Relaxed structures: P-3m1 Nd2O3(0001) on P-3m1 Er2O2Se(0001)

1 cell of Nd2O3(0001) on 1 of Er2O2Se(0001), with [1-210] along [11-20]; the film is strained by −1.9% and −1.9% in the plane and +2.7% along its normal. The learned potential PET-MAD placed the film on the substrate, for up to three pairs of terminations. DFT then relaxed up to 6 Å on each side of the interface, with the rest of the substrate held and the rest of the film rigid, and the same atoms of each slab alone.

The interface (6 Er, 8 Nd, 18 O and 3 Se atoms), relaxed in r2SCAN+rVV10:
35
Lattice="3.7672 0 0 -1.8836 3.2625 0 0 0 57.6" pbc="T T F"
O 0 2.175 6.873
Er 1.882 1.087 7.457
Se 0 0.002 9.462
Er -0.004 2.174 11.465
O 1.884 1.087 12.057
O 0 2.175 13.74
Er 1.884 1.087 14.297
Se 0 0 16.254
Er 0 2.175 18.212
O 1.884 1.087 18.768
O 0 2.175 20.452
Er 1.883 1.087 21.008
Se 1.883 3.262 22.966
Er 0 2.174 24.921
O 1.883 1.086 25.474
O -0.001 2.174 27.182
Nd 1.883 1.086 27.87
O 1.883 3.261 29.389
Nd -0.001 2.173 30.902
O 1.882 1.086 31.587
O -0.001 2.173 33.326
Nd 1.882 1.085 34.006
O 1.883 3.261 35.533
Nd -0.001 2.173 37.06
O 1.883 1.086 37.74
O -0.001 2.173 39.47
Nd 1.882 1.085 40.15
O 1.883 3.261 41.678
Nd -0.001 2.173 43.204
O 1.883 1.086 43.885
O -0.001 2.175 45.686
Nd 1.882 1.085 46.419
O 3.763 0.005 47.986
Nd -0.001 2.172 49.582
O 1.882 1.085 50.311

The strained slab of P-3m1 Nd2O3(0001) alone (8 Nd and 12 O atoms), relaxed in r2SCAN+rVV10:
20
Lattice="3.7672 0 0 -1.8836 3.2625 0 0 0 38.4" pbc="T T F"
O -0.008 2.163 7.738
Nd 1.876 1.075 8.429
O 1.876 3.251 9.968
Nd -0.008 2.163 11.487
O 1.876 1.076 12.172
O -0.008 2.163 13.921
Nd 1.875 1.076 14.601
O 1.876 3.251 16.128
Nd -0.008 2.164 17.655
O 1.876 1.076 18.335
O -0.008 2.163 20.065
Nd 1.875 1.076 20.745
O 1.876 3.251 22.273
Nd -0.008 2.164 23.799
O 1.876 1.076 24.479
O -0.008 2.166 26.281
Nd 1.875 1.075 27.014
O 1.872 3.258 28.581
Nd -0.008 2.163 30.177
O 1.875 1.076 30.906
